Relaxed structures: Na(110) on Hf-ended SrHfO3(101) (orthorhombic perovskite structure)

The metal film is strained to fit the substrate, and the learned potential PET-MAD placed it. DFT then relaxed the substrate's upper half and the film's two nearest planes, with the rest of the film rigid.

The substrate's slab alone (24 Hf, 72 O and 24 Sr atoms), relaxed in r2SCAN+rVV10:
120
Lattice="8.1563 -8.1393 0 8.1563 8.1393 0 0 0 33.067" pbc="T T F"
O 6.045 -4.402 5.519
O 10.437 -3.723 5.5
O 2.281 -0.348 5.5
O 10.438 -0.348 5.5
O 6.045 0.331 5.519
O 14.201 0.331 5.519
O 6.045 3.737 5.519
O 10.437 4.416 5.5
Sr 4.061 -2.036 5.59
Sr 8.526 -2.035 5.574
Sr 12.217 -2.036 5.59
Sr 8.526 6.104 5.574
Sr 7.92 -6.105 5.688
Sr 4.154 2.034 5.717
Sr 7.92 2.034 5.688
Sr 12.31 2.034 5.717
O 9.945 -6.105 7.154
O 9.945 2.034 7.154
O 8.219 -3.698 7.348
O 8.219 -0.373 7.348
O 8.219 4.441 7.348
O 8.219 7.766 7.348
O 5.749 -2.035 7.35
O 13.905 -2.035 7.35
Hf 6.171 -4.058 7.513
Hf 10.256 -4.092 7.498
Hf 2.1 0.021 7.498
Hf 6.171 -0.013 7.513
Hf 10.256 0.021 7.498
Hf 14.327 -0.013 7.513
Hf 10.256 4.048 7.498
Hf 6.171 4.082 7.513
O 4.136 0.376 7.739
O 12.293 0.376 7.739
O 4.136 3.692 7.739
O 12.293 3.692 7.739
O 6.572 -6.105 7.79
O 2.399 -2.035 7.832
O 10.555 -2.036 7.832
O 6.572 2.034 7.79
Sr 4.247 -2.035 9.549
Sr 8.297 -2.035 9.475
Sr 12.403 -2.035 9.549
Sr 8.297 6.104 9.475
O 10.022 -4.372 9.585
O 6.409 -3.755 9.592
O 6.409 -0.316 9.592
O 14.565 -0.316 9.592
O 1.866 0.301 9.585
O 10.022 0.301 9.585
O 10.022 3.768 9.585
O 6.409 4.384 9.592
Sr 8.139 -6.105 9.743
Sr 4.013 2.034 9.701
Sr 8.139 2.034 9.743
Sr 12.169 2.034 9.701
O 5.946 2.035 11.273
O 14.104 2.035 11.267
O 4.131 -3.777 11.395
O 12.287 -3.778 11.387
O 9.919 -2.035 11.375
O 4.131 -0.291 11.387
O 12.288 -0.292 11.398
O 9.919 6.104 11.377
Hf 6.182 -4.066 11.606
Hf 10.241 -4.065 11.613
Hf 2.084 -0.005 11.613
Hf 6.18 -0.006 11.605
Hf 10.238 -0.006 11.613
Hf 14.339 -0.004 11.606
Hf 6.181 4.075 11.606
Hf 10.239 4.074 11.614
O 8.211 -7.827 11.867
O 8.21 -4.38 11.868
O 8.208 0.312 11.867
O 2.435 2.035 11.891
O 10.59 2.034 11.892
O 8.209 3.757 11.87
O 6.393 -2.036 12.003
O 6.394 6.105 12.003
O 5.912 -4.372 13.659
O 10.467 -3.739 13.676
Sr 4.249 -2.041 13.657
Sr 12.403 -2.029 13.658
O 2.312 -0.328 13.676
O 10.452 -0.334 13.674
O 5.904 0.289 13.658
O 14.077 0.304 13.66
O 5.899 3.779 13.659
O 10.46 4.402 13.674
Sr 8.165 -6.103 13.849
Sr 8.26 -2.036 13.752
Sr 8.261 6.105 13.754
Sr 4.053 2.033 13.881
Sr 8.166 2.031 13.852
Sr 12.205 2.033 13.884
O 8.2 -4.012 15.395
O 6.131 -2.036 15.4
O 8.199 -0.057 15.398
O 8.2 4.128 15.397
O 6.132 6.105 15.397
O 8.201 8.078 15.401
O 10.162 -6.104 15.454
O 10.171 2.034 15.454
Hf 6.141 -4.104 15.588
Hf 10.262 -4.009 15.612
Hf 2.106 -0.061 15.613
Hf 10.261 -0.065 15.612
Hf 6.139 0.031 15.59
Hf 14.301 0.033 15.588
Hf 6.138 4.039 15.587
Hf 10.261 4.133 15.611
O 4.121 0.083 15.82
O 12.277 0.072 15.79
O 4.12 3.989 15.819
O 12.277 3.994 15.799
O 6.308 -6.106 15.898
O 6.311 2.034 15.877
O 2.054 -2.035 16.027
O 10.207 -2.035 16.031

The strained film alone (44 Na atoms), relaxed in r2SCAN+rVV10:
44
Lattice="8.1563 -8.1393 0 8.1563 8.1393 0 0 0 33.067" pbc="T T F"
Na 13.02 1.715 17.311
Na 7.407 2.823 17.618
Na 12.773 -2.009 17.822
Na 8.021 6.317 17.761
Na 8.642 -6.629 18.143
Na 3.262 -0.848 18.324
Na 9.251 -3.105 18.365
Na 3.892 2.785 18.78
Na 10.204 0.262 18.913
Na 6.526 -0.331 18.953
Na 10.441 3.981 19.239
Na 6.167 -4.259 19.715
Na 14.307 0.181 20.451
Na 6.556 4.712 20.799
Na 1.209 -0.939 21.298
Na 11.453 -2.31 21.372
Na 8.306 1.938 21.384
Na 9.223 -5.321 21.487
Na 8.056 -1.57 21.637
Na 4.306 -2.435 21.734
Na 4.649 1.189 21.675
Na 11.74 1.84 21.776
Na 8.337 -6.845 24.603
Na 9.079 -3.146 24.603
Na 6.113 -1.666 24.603
Na 12.786 -0.926 24.603
Na 3.147 -0.186 24.603
Na 9.82 0.554 24.603
Na 6.854 2.034 24.603
Na 13.527 2.774 24.603
Na 3.888 3.514 24.603
Na 10.561 4.254 24.603
Na 7.595 5.734 24.603
Na 10.191 -5.735 27.58
Na 7.225 -4.255 27.58
Na 4.259 -2.776 27.58
Na 10.932 -2.036 27.58
Na 7.966 -0.556 27.58
Na 14.64 0.184 27.58
Na 5 0.924 27.58
Na 11.674 1.664 27.58
Na 8.708 3.144 27.58
Na 5.742 4.624 27.58
Na 9.449 6.844 27.58

The substrate's slab alone (24 Hf, 72 O and 24 Sr atoms), relaxed in r2SCAN+rVV10:
120
Lattice="8.1563 -8.1393 0 8.1563 8.1393 0 0 0 33.067" pbc="T T F"
O 6.045 -4.402 5.519
O 10.437 -3.723 5.5
O 2.281 -0.348 5.5
O 10.438 -0.348 5.5
O 6.045 0.331 5.519
O 14.201 0.331 5.519
O 6.045 3.737 5.519
O 10.437 4.416 5.5
Sr 4.061 -2.036 5.59
Sr 8.526 -2.035 5.574
Sr 12.217 -2.036 5.59
Sr 8.526 6.104 5.574
Sr 7.92 -6.105 5.688
Sr 4.154 2.034 5.717
Sr 7.92 2.034 5.688
Sr 12.31 2.034 5.717
O 9.945 -6.105 7.154
O 9.945 2.034 7.154
O 8.219 -3.698 7.348
O 8.219 -0.373 7.348
O 8.219 4.441 7.348
O 8.219 7.766 7.348
O 5.749 -2.035 7.35
O 13.905 -2.035 7.35
Hf 6.171 -4.058 7.513
Hf 10.256 -4.092 7.498
Hf 2.1 0.021 7.498
Hf 6.171 -0.013 7.513
Hf 10.256 0.021 7.498
Hf 14.327 -0.013 7.513
Hf 10.256 4.048 7.498
Hf 6.171 4.082 7.513
O 4.136 0.376 7.739
O 12.293 0.376 7.739
O 4.136 3.692 7.739
O 12.293 3.692 7.739
O 6.572 -6.105 7.79
O 2.399 -2.035 7.832
O 10.555 -2.036 7.832
O 6.572 2.034 7.79
Sr 4.247 -2.035 9.549
Sr 8.297 -2.035 9.475
Sr 12.403 -2.035 9.549
Sr 8.297 6.104 9.475
O 10.022 -4.372 9.585
O 6.409 -3.755 9.592
O 6.409 -0.316 9.592
O 14.565 -0.316 9.592
O 1.866 0.301 9.585
O 10.022 0.301 9.585
O 10.022 3.768 9.585
O 6.409 4.384 9.592
Sr 8.139 -6.105 9.743
Sr 4.013 2.034 9.701
Sr 8.139 2.034 9.743
Sr 12.169 2.034 9.701
O 5.948 2.036 11.267
O 14.104 2.036 11.267
O 4.131 -3.784 11.391
O 12.287 -3.784 11.391
O 9.923 -2.034 11.365
O 4.131 -0.284 11.391
O 12.287 -0.284 11.391
O 9.923 6.105 11.364
Hf 6.18 -4.064 11.605
Hf 10.239 -4.062 11.612
Hf 2.082 -0.007 11.612
Hf 6.18 -0.004 11.605
Hf 10.239 -0.007 11.612
Hf 14.337 -0.004 11.605
Hf 6.18 4.075 11.605
Hf 10.239 4.077 11.612
O 8.21 -7.83 11.861
O 8.209 -4.378 11.861
O 8.209 0.31 11.861
O 2.427 2.035 11.9
O 10.583 2.035 11.9
O 8.209 3.762 11.861
O 6.386 -2.034 12.009
O 6.386 6.105 12.009
O 5.925 -4.379 13.66
O 10.449 -3.725 13.673
Sr 4.247 -2.034 13.677
Sr 12.403 -2.034 13.677
O 2.293 -0.345 13.673
O 10.449 -0.345 13.673
O 5.927 0.316 13.66
O 14.083 0.316 13.66
O 5.925 3.76 13.66
O 10.449 4.415 13.673
Sr 8.171 -6.103 13.838
Sr 8.259 -2.034 13.753
Sr 8.171 2.036 13.838
Sr 8.259 6.106 13.753
Sr 4.054 2.037 13.876
Sr 12.21 2.037 13.876
O 10.187 -6.103 15.449
O 8.201 -4.027 15.396
O 6.15 -2.033 15.4
O 0.045 -0.04 15.395
O 8.202 -0.04 15.395
O 10.187 2.036 15.449
O 8.201 4.113 15.396
O 6.15 6.107 15.4
Hf 6.145 -4.102 15.588
Hf 10.259 -4.004 15.609
Hf 2.103 -0.063 15.608
Hf 10.259 -0.063 15.608
Hf 6.145 0.037 15.587
Hf 14.302 0.037 15.587
Hf 6.145 4.037 15.588
Hf 10.259 4.135 15.609
O 4.123 -4.115 15.781
O 4.123 0.049 15.78
O 12.279 0.049 15.78
O 4.123 4.024 15.781
O 6.285 -6.102 15.915
O 6.285 2.037 15.915
O 10.189 -2.034 16.037
O 10.189 6.106 16.037

The strained film alone (44 Na atoms), relaxed in r2SCAN+rVV10:
44
Lattice="8.1563 -8.1393 0 8.1563 8.1393 0 0 0 33.067" pbc="T T F"
Na 8.495 -7.099 18.101
Na 9.236 -3.399 18.101
Na 6.27 -1.919 18.101
Na 12.944 -1.179 18.101
Na 3.304 -0.439 18.101
Na 9.978 0.301 18.101
Na 7.012 1.781 18.101
Na 13.685 2.521 18.101
Na 4.046 3.261 18.101
Na 10.719 4 18.101
Na 7.753 5.48 18.101
Na 7.383 -4.51 21.037
Na 4.417 -3.03 21.037
Na 11.091 -2.29 21.037
Na 8.125 -0.81 21.037
Na 14.798 -0.07 21.037
Na 5.159 0.67 21.037
Na 11.832 1.41 21.037
Na 2.193 2.15 21.037
Na 8.866 2.89 21.037
Na 5.9 4.37 21.037
Na 9.608 6.589 21.037
Na 8.496 -7.099 24.013
Na 9.238 -3.399 24.013
Na 6.272 -1.919 24.013
Na 12.945 -1.179 24.013
Na 3.306 -0.44 24.013
Na 9.979 0.3 24.013
Na 7.013 1.78 24.013
Na 13.687 2.52 24.013
Na 4.047 3.26 24.013
Na 10.721 4 24.013
Na 7.755 5.48 24.013
Na 7.384 -4.509 26.99
Na 4.418 -3.029 26.99
Na 11.091 -2.289 26.99
Na 8.126 -0.81 26.99
Na 14.799 -0.07 26.99
Na 5.16 0.67 26.99
Na 11.833 1.41 26.99
Na 2.194 2.15 26.99
Na 8.867 2.89 26.99
Na 5.901 4.37 26.99
Na 9.608 6.59 26.99
